Relaxed structures from a DFT study of gaseous GeCl3; name: trichlorogermyl radical

They can include metastable forms and fragments. An ion may have rearranged or come apart. Learned potentials proposed many of the starting structures.

The cation of GeCl3 (3 Cl and 1 Ge atoms, charge +1, singlet), relaxed in ωB97X-D3(BJ):
4
pbc="F F F"
Ge 0 0 0
Cl 0.988 -1.176 -1.338
Cl 0.087 2.029 -0.17
Cl -1.075 -0.853 1.507

The anion of GeCl3 (3 Cl and 1 Ge atoms, charge -1, singlet), relaxed in ωB97X-D3(BJ):
4
pbc="F F F"
Ge -0.385 -0.441 -0.636
Cl -1.047 1.696 -0.15
Cl 1.862 -0.016 -0.722
Cl -0.43 -1.239 1.509
